Relaxed point defects in HfAl4C4 (P-3m1)

Each is one defect in a periodic cell, named by the atoms that it adds and removes. Nearby atoms may have rearranged, and its site needn't be the most stable one. Unless it was free, the lattice is the bulk crystal's, which may come from another functional.

One interstitial S atom (Al56C56Hf14S), relaxed in r2SCAN with the lattice free:
127
Lattice="6.6595 5.7673 0 -4.9947 -14.4183 0 -13.3191 -11.5346 -22.1756" pbc="T T T"
Hf -13.318 -21.146 -20.86
Hf -14.984 -18.263 -20.864
Hf -11.653 -18.264 -20.86
Hf -13.318 -15.38 -20.864
Hf -9.989 -15.38 -20.864
Hf -11.654 -12.496 -20.86
Hf -9.988 -9.612 -20.864
C -14.983 -22.108 -19.485
C -13.318 -19.224 -19.481
C -11.653 -16.341 -19.485
C -9.989 -13.457 -19.485
C -11.653 -10.574 -19.481
C -8.324 -10.574 -19.483
C -6.659 -7.69 -19.481
Al -13.317 -17.302 -18.586
Al -9.987 -17.301 -18.584
Al -11.653 -14.42 -18.584
Al -8.325 -14.418 -18.584
Al -9.989 -11.535 -18.586
Al -8.324 -8.65 -18.586
Al -6.659 -5.767 -18.569
C -9.986 -17.292 -16.646
C -11.646 -14.426 -16.646
C -8.334 -14.422 -16.646
C -9.977 -11.543 -16.647
C -6.657 -11.521 -16.647
C -8.337 -8.657 -16.647
C -6.659 -5.767 -16.634
Al -11.65 -16.344 -16.359
Al -8.323 -16.337 -16.359
Al -9.992 -13.459 -16.359
Al -8.324 -10.574 -16.367
Al -13.334 -19.214 -16.314
Al -6.659 -7.709 -16.314
Al -4.977 -4.797 -16.314
Al -9.981 -17.272 -14.5
Al -8.353 -14.427 -14.5
Al -9.962 -11.55 -14.502
Al -6.658 -11.504 -14.502
Al -8.35 -8.666 -14.502
Al -4.972 -8.672 -14.5
Al -6.659 -5.767 -14.517
C -6.699 -13.433 -14.203
C -6.659 -7.736 -14.203
C -4.953 -4.783 -14.203
C -8.317 -16.334 -14.066
C -9.998 -13.455 -14.066
C -8.324 -10.574 -14.053
C -4.991 -10.582 -14.066
Al -6.939 -13.304 -12.3
Al -6.652 -8.009 -12.3
Al -4.721 -4.641 -12.3
Al -8.265 -16.286 -12.121
Al -4.976 -10.651 -12.121
Al -8.324 -10.574 -12.106
Al -3.405 -7.667 -12.121
S -6.659 -5.767 -11.897
C -9.97 -17.313 -11.108
C -8.324 -14.397 -11.108
C -6.665 -11.554 -11.106
C -5.013 -8.662 -11.108
C -3.342 -5.752 -11.106
C -1.644 -2.88 -11.106
C 0.001 0 -10.159
Al -8.3 -12.507 -10.063
Al -6.661 -9.586 -10.063
Al -3.329 -9.612 -10.102
Al -3.351 -3.86 -10.063
Al -6.694 -15.404 -9.913
Al -4.997 -12.453 -9.913
Al -4.955 -6.748 -9.913
C -3.329 -9.612 -8.159
C -6.664 -9.603 -8.129
C -1.653 -6.729 -8.129
C -3.335 -3.855 -8.129
C -6.71 -15.406 -7.996
C -4.991 -12.438 -7.996
C -4.945 -6.76 -7.996
Al 0.001 0 -7.863
Al -6.671 -11.515 -7.714
Al -3.309 -11.515 -7.718
Al -4.987 -8.679 -7.718
Al -1.691 -8.644 -7.718
Al -3.305 -5.767 -7.714
Al -1.675 -2.905 -7.714
Al -6.655 -15.375 -5.918
Al -4.992 -12.501 -5.918
Al -1.662 -6.728 -5.86
Al -3.329 -3.848 -5.86
Al -0.001 -3.843 -5.86
Al 1.66 -0.961 -5.918
Al -3.329 -9.612 -5.847
C -3.319 -11.531 -5.563
C -4.995 -8.662 -5.563
C -1.672 -8.645 -5.563
C -3.324 -5.765 -5.563
C -0.004 -5.764 -5.563
C -1.664 -2.89 -5.563
C 0.001 0 -5.559
Al -3.331 -11.538 -3.626
Al -1.66 -8.652 -3.626
Al -3.331 -5.769 -3.628
Al 0.003 -5.769 -3.628
Al -1.664 -2.881 -3.628
Al 1.664 -2.88 -3.626
Al 0.001 0 -3.634
C -4.994 -12.494 -2.716
C -3.329 -9.612 -2.721
C -0.001 -9.613 -2.716
C -1.663 -6.729 -2.719
C 0.001 -3.844 -2.719
C 1.667 -0.962 -2.716
C 3.33 1.922 -2.719
Hf -1.664 -10.574 -1.346
Hf 0.002 -7.69 -1.346
Hf -1.664 -4.806 -1.348
Hf 1.665 -4.806 -1.346
Hf 0 -1.921 -1.346
Hf 3.331 -1.922 -1.346
Hf 1.665 0.96 -1.346
C -3.328 -11.535 -0.014
C -1.664 -8.651 -0.014
C 0.001 -5.767 -0.014
C 1.665 -2.884 -0.014
C 0.001 0 -0.013
C 3.331 -0.001 -0.014
C 4.995 2.883 -0.014
